Relaxed structures from a DFT study of one In atom on free-standing monolayer h-BN with a 21.8° tilt boundary of pentagons and heptagons, with N-N bonds

They can include metastable forms and reference structures, such as a clean host or a free molecule. Learned potentials proposed many of the starting structures, and made any amorphous part.

A slab (B48InN48, net moment 1 μB), relaxed in r2SCAN+rVV10:
97
Lattice="13.253 0 0 0 19.338 0 0 0 14" pbc="T T F"
N 9.562 -0.001 5.439
N 2.934 -0.001 5.458
N 5.17 0.714 5.632
B 3.797 1.106 5.586
B 10.414 1.105 5.63
B 3.797 18.23 5.587
B 10.414 18.232 5.637
N 5.17 18.622 5.632
B 1.542 -0.001 5.726
B 8.165 -0.001 5.706
N 11.789 0.712 5.753
N 3.306 2.397 5.816
N 9.931 2.4 5.825
N 3.306 16.94 5.819
N 9.931 16.938 5.839
N 11.789 18.625 5.758
N 0.975 1.363 5.879
N 7.598 1.362 5.863
B 6.188 1.683 5.862
B 12.824 1.685 5.933
B 6.188 17.654 5.865
B 12.824 17.653 5.938
N 0.975 17.974 5.882
N 7.598 17.975 5.867
B 1.883 2.523 5.974
B 8.503 2.524 5.967
B 1.883 16.814 5.979
B 8.503 16.814 5.977
N 5.694 3.059 6.063
N 12.32 3.056 6.113
B 4.281 3.405 6.098
B 10.906 3.404 6.124
B 4.281 15.932 6.104
B 10.906 15.934 6.138
N 5.694 16.278 6.068
N 12.32 16.282 6.121
N 1.411 3.855 6.272
N 8.036 3.857 6.256
B 0.001 4.133 6.345
B 6.624 4.133 6.315
B 6.624 15.205 6.323
N 1.412 15.483 6.281
N 8.036 15.481 6.268
N 3.8 4.72 6.429
N 10.426 4.719 6.444
N 3.8 14.618 6.439
B 0.001 15.205 6.354
B 2.365 4.922 6.509
B 8.989 4.922 6.506
B 2.365 14.416 6.518
B 8.989 14.417 6.519
N 10.426 14.62 6.459
N 6.156 5.473 6.612
N 12.784 5.472 6.633
N 6.156 13.864 6.619
N 12.784 13.866 6.643
B 4.75 5.783 6.677
B 11.378 5.782 6.693
B 4.751 13.554 6.684
B 11.377 13.556 6.704
N 1.886 6.228 6.868
N 8.511 6.229 6.862
B 0.465 6.527 6.918
B 7.089 6.526 6.905
B 0.465 12.811 6.925
B 7.089 12.811 6.911
N 1.886 13.109 6.876
N 8.511 13.109 6.871
N 4.287 7.12 6.984
N 10.913 7.12 6.994
N 4.287 12.216 6.988
N 10.913 12.217 7
B 2.86 7.251 7.155
B 9.485 7.25 7.155
N 6.606 7.877 7.205
N 13.233 7.877 7.216
B 5.196 8.262 7.171
B 11.823 8.262 7.182
B 5.196 11.074 7.173
B 11.823 11.075 7.185
N 6.606 11.459 7.207
N 13.233 11.459 7.22
B 2.86 12.086 7.16
B 9.485 12.086 7.162
N 4.647 9.668 7.308
N 11.274 9.668 7.316
B 0.978 8.838 7.54
B 7.602 8.838 7.532
B 3.208 9.668 7.541
B 9.832 9.668 7.541
B 0.978 10.498 7.542
B 7.602 10.498 7.533
N 2.376 8.492 7.598
N 9 8.492 7.595
N 2.376 10.844 7.601
N 9 10.844 7.598
In 11.606 0.03 8.561

A slab (B48InN48, net moment 1 μB), relaxed in r2SCAN+rVV10:
97
Lattice="13.253 0 0 0 19.338 0 0 0 14" pbc="T T F"
N 2.92 -0.001 5.383
N 9.544 -0.001 5.428
B 3.783 1.106 5.55
N 5.156 0.715 5.605
N 11.785 0.714 5.585
B 10.409 1.106 5.56
B 3.783 18.231 5.554
B 10.409 18.231 5.562
N 5.156 18.623 5.609
N 11.785 18.624 5.586
B 1.544 0 5.722
B 8.153 0 5.713
N 3.29 2.388 5.829
N 9.919 2.39 5.827
N 9.919 16.948 5.831
N 3.29 16.95 5.837
N 0.959 1.35 5.93
N 7.583 1.358 5.879
B 6.173 1.679 5.867
B 12.791 1.671 5.9
B 6.173 17.659 5.871
B 12.791 17.668 5.904
N 0.959 17.989 5.934
N 7.583 17.979 5.881
B 1.872 2.516 6.017
B 8.493 2.516 5.984
B 1.872 16.823 6.024
B 8.493 16.822 5.988
N 12.305 3.047 6.11
N 5.678 3.053 6.079
B 4.267 3.396 6.123
B 10.892 3.395 6.131
B 4.267 15.943 6.132
B 10.892 15.944 6.136
N 5.678 16.286 6.087
N 12.305 16.292 6.116
N 1.397 3.84 6.322
N 8.023 3.848 6.282
B 6.611 4.124 6.338
B 6.611 15.214 6.345
N 1.397 15.498 6.33
N 8.023 15.49 6.288
B 13.236 4.117 6.372
B 13.236 15.221 6.379
N 3.785 4.707 6.468
N 10.412 4.709 6.465
B 2.351 4.91 6.549
B 8.976 4.913 6.528
B 8.976 14.425 6.534
N 3.785 14.632 6.478
N 10.412 14.63 6.471
N 6.142 5.464 6.636
N 6.142 13.874 6.643
B 2.351 14.428 6.558
N 12.769 5.459 6.66
B 4.737 5.774 6.704
B 11.362 5.773 6.712
B 4.737 13.565 6.712
B 11.362 13.566 6.718
N 12.769 13.879 6.667
N 1.871 6.219 6.894
N 8.497 6.222 6.878
B 0.449 6.518 6.937
B 7.075 6.521 6.919
B 0.449 12.821 6.944
B 7.075 12.818 6.925
N 1.871 13.119 6.903
N 8.497 13.116 6.884
N 4.273 7.114 7
N 10.899 7.114 7.003
N 4.272 12.224 7.006
N 10.899 12.224 7.007
B 2.845 7.247 7.166
B 9.471 7.247 7.16
N 6.591 7.874 7.208
N 13.218 7.873 7.219
B 5.182 8.26 7.177
B 11.809 8.259 7.184
B 5.182 11.078 7.18
B 11.809 11.079 7.187
N 6.591 11.463 7.212
N 13.218 11.465 7.224
B 2.845 12.092 7.172
B 9.471 12.091 7.165
N 4.634 9.669 7.308
N 11.261 9.669 7.312
B 0.962 8.838 7.53
B 7.588 8.839 7.524
B 3.193 9.669 7.533
B 9.818 9.669 7.532
B 0.962 10.499 7.533
B 7.588 10.498 7.526
N 2.36 8.493 7.588
N 8.986 8.493 7.586
N 2.36 10.844 7.593
N 8.986 10.844 7.588
In 0.797 0.001 8.617

A slab (B48InN48, net moment 1 μB), relaxed in r2SCAN+rVV10:
97
Lattice="13.253 0 0 0 19.338 0 0 0 14" pbc="T T F"
In 12.195 0.005 4.617
N 2.939 0.001 7.27
N 9.561 0.001 7.283
N 11.807 0.719 7.355
B 3.802 1.106 7.404
B 10.421 1.11 7.356
B 3.802 18.233 7.4
B 10.421 18.229 7.354
N 11.807 18.62 7.354
B 1.545 0 7.518
B 8.168 0 7.542
N 5.175 0.714 7.454
N 5.175 18.624 7.451
N 3.311 2.393 7.646
N 9.937 2.395 7.615
N 3.311 16.944 7.636
N 9.937 16.944 7.609
B 12.828 17.65 7.645
N 0.977 1.361 7.699
N 7.601 1.361 7.695
B 6.191 1.682 7.686
B 12.828 1.688 7.651
B 6.191 17.656 7.68
N 0.977 17.977 7.693
N 7.601 17.977 7.69
B 1.887 2.519 7.795
B 8.51 2.52 7.781
B 1.887 16.818 7.785
B 8.51 16.818 7.774
N 5.698 3.057 7.886
N 12.326 3.056 7.86
B 4.286 3.402 7.921
B 10.912 3.404 7.895
B 4.286 15.935 7.909
B 10.912 15.934 7.886
N 5.698 16.28 7.876
N 12.326 16.282 7.851
N 1.415 3.854 8.075
N 8.042 3.853 8.071
B 0.005 4.131 8.122
B 6.63 4.13 8.132
B 0.005 15.207 8.111
B 6.63 15.208 8.121
N 1.415 15.483 8.062
N 8.042 15.484 8.061
N 3.805 4.718 8.246
N 10.432 4.716 8.23
N 3.805 14.619 8.233
N 10.432 14.621 8.219
B 2.369 4.92 8.314
B 8.995 4.919 8.305
B 2.369 14.417 8.301
B 8.995 14.418 8.294
N 6.162 5.471 8.424
N 12.788 5.47 8.415
N 6.161 13.867 8.412
N 12.788 13.867 8.404
B 4.756 5.781 8.486
B 11.383 5.781 8.474
B 4.756 13.556 8.475
B 11.382 13.556 8.464
N 8.517 13.11 8.649
N 1.889 6.228 8.663
N 8.517 6.227 8.659
B 0.469 6.525 8.704
B 7.096 6.525 8.706
B 0.469 12.812 8.693
B 7.096 12.812 8.697
N 1.889 13.109 8.651
N 4.292 7.12 8.785
N 10.919 7.119 8.774
N 4.292 12.218 8.776
N 10.919 12.218 8.766
B 2.864 7.251 8.948
B 9.491 7.251 8.941
B 2.864 12.087 8.939
B 9.491 12.087 8.933
N 6.612 7.878 9
N 13.238 7.878 8.996
B 5.202 8.263 8.966
B 11.828 8.263 8.958
B 5.202 11.076 8.961
B 11.828 11.076 8.953
N 6.612 11.461 8.994
N 13.238 11.461 8.989
N 4.652 9.669 9.098
N 11.279 9.669 9.089
B 0.981 8.84 9.318
B 7.609 8.84 9.319
B 3.211 9.67 9.324
B 9.839 9.67 9.318
B 0.981 10.499 9.315
B 7.609 10.499 9.316
N 2.379 8.494 9.383
N 9.007 8.494 9.378
N 2.379 10.845 9.378
N 9.007 10.846 9.374

A slab (B48InN48, net moment 1 μB), relaxed in r2SCAN+rVV10:
97
Lattice="13.253 0 0 0 19.338 0 0 0 14" pbc="T T F"
N 8.989 10.842 4.649
N 2.374 8.489 4.678
N 8.989 8.491 4.672
B 0.975 8.837 4.717
B 7.591 8.836 4.741
B 3.205 9.667 4.729
B 9.822 9.667 4.71
B 0.976 10.496 4.701
B 7.591 10.498 4.725
N 2.375 10.843 4.655
N 11.266 9.668 4.914
N 13.227 7.875 5.022
B 11.815 8.256 5.048
N 4.645 9.668 4.959
B 11.815 11.083 5.022
N 6.599 11.47 5.026
N 13.227 11.463 4.989
B 9.475 12.101 5.035
B 2.856 7.244 5.115
B 9.475 7.239 5.078
N 6.598 7.868 5.056
B 5.191 8.257 5.096
B 5.191 11.081 5.073
B 2.857 12.094 5.075
N 10.905 7.107 5.225
N 4.283 12.229 5.246
N 10.905 12.234 5.18
B 0.46 6.524 5.32
B 7.082 6.51 5.332
N 4.283 7.112 5.286
B 0.46 12.818 5.27
B 7.082 12.831 5.285
N 1.881 13.123 5.339
N 8.503 13.134 5.299
N 1.881 6.219 5.391
N 8.502 6.209 5.353
B 11.367 5.765 5.521
B 4.747 13.572 5.536
B 11.367 13.579 5.464
N 12.777 13.873 5.528
N 6.152 5.452 5.627
N 12.776 5.47 5.587
B 4.747 5.77 5.585
N 6.152 13.89 5.575
B 8.98 14.448 5.638
B 8.98 4.896 5.697
B 2.359 14.427 5.72
N 10.414 14.65 5.706
N 3.795 4.708 5.846
N 10.414 4.695 5.768
B 2.359 4.915 5.774
N 3.796 14.634 5.794
N 8.035 3.824 5.945
B 6.622 4.108 5.916
B 13.247 4.149 5.933
B 6.622 15.235 5.867
B 13.248 15.195 5.876
N 8.036 15.52 5.892
N 1.402 3.858 6.046
N 1.403 15.484 5.994
B 4.275 15.947 6.142
B 10.891 15.945 6.115
N 5.691 3.04 6.199
N 12.31 3.106 6.229
B 4.274 3.393 6.186
B 10.89 3.398 6.171
N 12.311 16.236 6.176
N 5.691 16.3 6.159
B 8.512 16.843 6.243
B 8.511 2.498 6.285
N 7.611 1.342 6.427
B 6.192 1.665 6.417
B 1.859 2.529 6.397
B 1.859 16.809 6.36
N 9.93 16.97 6.443
B 6.192 17.673 6.392
N 7.611 17.996 6.405
N 3.291 2.396 6.504
N 9.929 2.369 6.489
N 3.292 16.941 6.469
B 8.212 -0.002 6.649
N 0.925 1.388 6.623
N 0.925 17.947 6.6
N 5.159 18.622 6.648
N 5.159 0.712 6.658
B 3.782 1.103 6.727
B 12.78 1.822 6.746
B 12.781 17.512 6.712
B 3.782 18.23 6.71
B 1.491 19.335 6.727
N 2.913 19.335 6.865
B 10.431 18.165 7.037
B 10.43 1.165 7.062
N 9.588 19.333 7.098
N 11.799 1.099 7.474
N 11.799 18.223 7.45
In 12.468 19.311 9.351

A slab (B48InN48, net moment 1 μB), relaxed in r2SCAN+rVV10:
97
Lattice="13.253 0 0 0 19.338 0 0 0 14" pbc="T T F"
In 12.462 0.087 4.639
N 11.794 18.249 6.487
N 11.798 1.124 6.568
N 9.586 0.013 6.894
B 10.427 18.18 6.904
B 10.429 1.179 6.977
N 2.911 0.009 7.131
B 12.776 17.519 7.208
B 3.78 18.238 7.247
B 1.488 0.006 7.265
B 8.21 0.005 7.344
B 3.78 1.11 7.309
B 12.779 1.828 7.312
N 0.921 17.952 7.341
N 5.156 18.629 7.326
N 5.157 0.718 7.363
N 0.924 1.393 7.416
N 3.289 16.941 7.445
N 9.925 16.967 7.46
N 7.608 17.996 7.547
N 7.609 1.342 7.607
B 6.19 1.664 7.628
N 3.289 2.394 7.57
N 9.928 2.366 7.587
B 1.856 16.808 7.552
B 6.189 17.673 7.554
B 1.857 2.527 7.674
N 12.307 16.228 7.711
B 8.509 16.839 7.672
B 8.51 2.493 7.783
B 4.271 15.942 7.758
B 10.887 15.936 7.77
N 5.688 16.295 7.753
N 5.689 3.034 7.878
N 12.309 3.099 7.86
B 4.273 3.386 7.9
B 10.889 3.39 7.921
N 1.399 15.476 7.892
N 1.401 3.85 8.048
B 6.62 15.227 8.031
B 13.244 15.185 8.004
N 8.033 15.511 8.003
N 8.034 3.815 8.142
N 3.792 14.624 8.09
B 6.621 4.099 8.17
B 13.246 4.139 8.163
B 2.356 14.418 8.161
B 8.977 14.438 8.246
N 10.411 14.638 8.171
N 3.793 4.699 8.252
N 10.412 4.684 8.331
B 2.357 4.906 8.325
N 6.149 13.882 8.318
N 12.774 13.863 8.349
B 8.978 4.887 8.397
B 4.744 13.564 8.358
B 11.365 13.569 8.42
N 6.15 5.444 8.461
N 12.775 5.461 8.509
B 4.745 5.762 8.501
N 1.878 13.114 8.543
B 11.365 5.756 8.568
B 0.457 12.81 8.62
B 7.079 12.825 8.617
N 8.5 13.126 8.591
N 1.879 6.212 8.702
N 8.501 6.201 8.733
B 7.08 6.505 8.743
N 4.28 12.224 8.663
N 10.903 12.23 8.727
B 0.458 6.518 8.763
N 4.281 7.107 8.781
N 10.903 7.103 8.84
B 2.853 12.092 8.83
B 5.189 8.257 8.936
B 5.188 11.081 8.87
B 11.812 11.082 8.917
N 6.596 11.47 8.904
N 13.225 11.463 8.932
B 9.473 12.099 8.873
B 2.855 7.243 8.955
B 9.473 7.238 8.986
N 6.597 7.868 8.988
N 13.225 7.875 9.028
B 11.813 8.256 8.985
N 4.643 9.671 9.028
N 11.264 9.672 9.071
B 7.589 10.505 9.231
B 0.974 8.846 9.304
B 7.589 8.844 9.276
B 3.203 9.675 9.257
B 9.82 9.675 9.276
B 0.973 10.505 9.251
N 2.371 10.852 9.279
N 8.986 10.85 9.29
N 2.373 8.499 9.36
N 8.987 8.5 9.361

A slab (B48InN48, net moment 1 μB), relaxed in r2SCAN+rVV10:
97
Lattice="13.253 0 0 0 19.338 0 0 0 14" pbc="T T F"
In 12.466 0.034 4.645
N 11.798 1.117 6.549
N 11.797 18.241 6.518
N 9.587 0.007 6.899
B 10.429 18.175 6.931
B 10.43 1.175 6.962
N 2.912 0.004 7.136
B 12.779 17.516 7.244
B 1.49 0.003 7.27
B 8.211 0.003 7.349
B 3.781 1.107 7.302
B 12.78 1.827 7.288
B 3.781 18.234 7.264
N 5.158 18.626 7.337
N 5.157 0.715 7.362
N 0.924 1.391 7.403
N 0.923 17.95 7.366
N 3.29 2.394 7.55
N 3.29 16.94 7.478
N 9.927 16.968 7.501
N 7.61 1.342 7.598
B 6.191 1.664 7.617
N 9.928 2.369 7.557
B 1.858 2.528 7.65
B 1.858 16.808 7.589
B 6.191 17.673 7.575
N 7.61 17.996 7.567
B 8.51 16.84 7.706
B 8.511 2.495 7.76
N 12.309 3.103 7.824
B 4.273 15.944 7.798
B 10.889 15.94 7.818
N 12.309 16.231 7.759
N 5.689 16.296 7.787
N 5.69 3.036 7.856
B 4.273 3.389 7.874
B 10.889 3.395 7.884
N 1.401 15.48 7.942
N 1.401 3.854 8.012
N 8.034 15.514 8.044
N 8.035 3.818 8.115
B 6.621 4.102 8.145
B 13.246 4.144 8.125
N 3.794 14.629 8.14
B 6.621 15.229 8.071
B 13.246 15.19 8.056
N 3.794 4.703 8.217
B 2.358 14.423 8.214
N 10.413 14.643 8.222
N 10.413 4.689 8.294
B 2.358 4.91 8.288
B 8.979 14.441 8.292
B 8.979 4.891 8.366
N 6.151 5.446 8.436
B 4.745 13.567 8.402
N 6.151 13.884 8.36
N 12.775 13.868 8.402
N 12.775 5.465 8.472
B 4.746 5.765 8.474
B 11.366 5.76 8.536
B 11.366 13.573 8.468
N 1.879 13.119 8.596
N 8.501 13.129 8.634
N 1.88 6.215 8.667
N 8.502 6.204 8.707
B 0.459 6.521 8.732
B 7.081 6.506 8.723
N 4.282 12.226 8.702
B 0.458 12.814 8.668
B 7.081 12.827 8.655
N 4.282 7.109 8.761
N 10.904 7.104 8.821
N 10.904 12.231 8.764
B 2.855 7.244 8.931
B 5.19 8.256 8.93
B 5.189 11.081 8.895
B 11.814 11.082 8.943
N 6.597 11.47 8.932
B 2.855 12.094 8.872
B 9.474 12.099 8.909
B 9.474 7.238 8.969
N 6.597 7.867 8.98
N 13.226 7.875 9.012
B 11.814 8.256 8.977
N 4.644 9.67 9.038
N 13.226 11.463 8.966
N 11.265 9.67 9.08
N 2.373 8.496 9.348
B 0.974 8.843 9.299
B 7.59 8.841 9.277
B 3.204 9.672 9.266
B 9.821 9.672 9.286
B 0.974 10.502 9.274
B 7.59 10.502 9.25
N 2.373 10.849 9.31
N 8.987 10.847 9.316
N 8.988 8.497 9.355

A slab (B48InN48, net moment 1 μB), relaxed in r2SCAN+rVV10:
97
Lattice="13.253 0 0 0 19.338 0 0 0 14" pbc="T T F"
N 11.791 18.472 5.453
B 10.442 18.241 5.823
N 9.901 16.92 5.904
B 12.773 17.561 5.874
N 2.898 0.039 5.973
B 3.777 1.137 6.133
B 10.873 15.881 6.134
N 12.305 16.183 6.112
B 3.768 18.267 6.056
N 5.145 18.651 6.131
B 1.487 0.033 6.193
N 5.156 0.741 6.169
B 8.494 16.807 6.2
N 3.275 16.967 6.216
N 0.907 17.971 6.198
B 1.846 16.818 6.294
B 6.176 17.675 6.261
N 7.594 17.981 6.253
N 9.633 19.317 6.308
N 3.29 2.422 6.386
B 4.259 15.949 6.441
N 5.673 16.293 6.4
B 8.205 19.331 6.367
N 0.941 1.389 6.493
B 6.188 1.68 6.48
B 1.863 2.55 6.549
N 10.401 14.58 6.531
B 13.234 15.149 6.472
N 1.386 15.466 6.5
N 8.018 15.47 6.471
N 7.6 1.339 6.587
B 6.607 15.209 6.592
N 5.69 3.062 6.678
B 4.275 3.421 6.677
B 8.967 14.394 6.675
N 3.78 14.624 6.728
B 10.481 1.014 6.79
B 12.796 1.72 6.793
B 8.51 2.484 6.81
N 1.402 3.889 6.839
N 12.764 13.827 6.806
B 2.345 14.413 6.776
N 9.936 2.318 6.916
N 12.314 3.097 6.851
B 6.621 4.134 6.946
B 13.246 4.177 6.946
B 11.353 13.532 6.853
N 6.137 13.871 6.896
B 10.896 3.384 6.986
N 8.032 3.843 6.967
N 3.795 4.742 6.989
B 4.733 13.564 6.981
N 11.847 0.714 7.108
N 10.412 4.725 7.149
B 2.359 4.954 7.053
N 1.866 13.112 7.149
N 8.492 13.105 7.095
B 8.977 4.923 7.189
N 6.15 5.487 7.195
N 12.773 5.519 7.192
B 4.745 5.806 7.227
N 10.893 12.218 7.247
B 0.446 12.805 7.186
B 7.072 12.82 7.19
B 11.364 5.808 7.287
N 4.269 12.236 7.319
N 1.878 6.268 7.388
B 0.457 6.573 7.436
B 9.466 12.099 7.433
N 8.497 6.249 7.464
B 7.078 6.549 7.474
N 4.278 7.152 7.497
N 10.898 7.153 7.535
B 5.18 11.102 7.546
B 11.805 11.095 7.522
B 2.843 12.109 7.493
N 6.59 11.485 7.551
N 13.216 11.477 7.561
B 2.851 7.292 7.662
B 9.471 7.285 7.708
N 6.593 7.912 7.721
N 13.222 7.926 7.706
B 5.185 8.297 7.657
B 11.809 8.301 7.663
N 4.633 9.706 7.743
N 11.255 9.705 7.738
B 7.586 10.542 7.927
B 0.966 8.888 8.015
B 7.587 8.885 8.014
B 3.194 9.715 7.984
B 9.816 9.715 7.973
B 0.962 10.542 7.951
N 2.361 10.893 7.999
N 8.985 10.892 7.965
N 2.366 8.54 8.087
N 8.986 8.543 8.099
In 12.449 18.472 8.547

A slab (B48InN48, net moment 1 μB), relaxed in r2SCAN+rVV10:
97
Lattice="13.253 0 0 0 19.338 0 0 0 14" pbc="T T F"
In 12.465 19.294 4.647
N 11.796 1.095 6.516
N 11.797 18.219 6.555
B 10.428 1.162 6.929
N 9.586 19.33 6.902
B 10.429 18.162 6.968
N 2.911 19.333 7.14
B 12.777 1.821 7.241
N 5.156 0.711 7.342
B 3.78 1.103 7.269
B 12.778 17.511 7.296
B 3.78 18.23 7.305
B 1.488 19.335 7.274
N 0.922 1.387 7.366
N 0.923 17.947 7.408
N 5.156 18.622 7.365
B 8.21 19.335 7.352
N 3.289 2.396 7.481
N 9.926 2.37 7.495
N 7.609 1.342 7.567
B 6.19 1.665 7.577
B 1.856 2.53 7.588
N 3.289 16.943 7.553
N 9.927 16.971 7.568
B 6.19 17.674 7.621
N 7.609 17.996 7.603
B 8.509 2.498 7.702
B 1.857 16.81 7.656
N 5.688 3.042 7.786
N 12.308 3.108 7.752
B 4.272 3.394 7.797
B 10.887 3.399 7.81
N 12.309 16.236 7.836
B 8.51 16.843 7.768
N 1.399 3.859 7.935
B 4.272 15.95 7.879
B 10.888 15.945 7.897
N 5.689 16.302 7.861
N 8.033 3.825 8.037
B 13.244 4.15 8.048
N 1.4 15.485 8.022
B 6.62 4.109 8.066
N 3.793 4.71 8.135
B 13.245 15.196 8.137
N 8.034 15.521 8.123
N 10.412 4.697 8.211
B 2.356 4.916 8.207
N 3.793 14.636 8.224
B 6.62 15.237 8.151
B 8.978 4.898 8.283
B 2.357 14.429 8.296
N 10.412 14.651 8.307
N 6.15 5.454 8.354
N 12.774 5.472 8.392
B 4.744 5.771 8.397
N 6.15 13.892 8.441
B 8.978 14.449 8.376
B 11.365 5.766 8.459
B 4.745 13.574 8.479
B 11.365 13.579 8.546
N 12.774 13.875 8.484
N 1.878 6.221 8.588
N 8.5 6.21 8.626
B 7.08 6.511 8.649
B 0.457 6.525 8.66
N 4.28 7.113 8.697
B 0.458 12.818 8.74
B 7.08 12.832 8.726
N 1.879 13.124 8.674
N 8.5 13.135 8.714
N 10.903 7.108 8.756
N 4.281 12.229 8.763
N 10.903 12.234 8.826
B 2.854 7.245 8.867
B 9.473 7.239 8.903
N 6.596 7.869 8.928
B 5.188 8.257 8.891
B 11.813 8.256 8.938
B 5.189 11.081 8.93
B 2.854 12.094 8.934
N 13.225 7.875 8.961
N 4.643 9.667 9.036
B 11.813 11.082 8.979
N 6.596 11.47 8.98
N 13.225 11.463 9.015
B 9.473 12.1 8.972
N 11.264 9.667 9.079
B 7.589 8.835 9.248
N 2.372 8.488 9.307
N 8.986 8.49 9.313
B 0.973 8.836 9.271
B 3.203 9.665 9.265
B 9.82 9.666 9.284
B 0.973 10.494 9.299
B 7.589 10.496 9.274
N 2.372 10.841 9.348
N 8.987 10.84 9.353
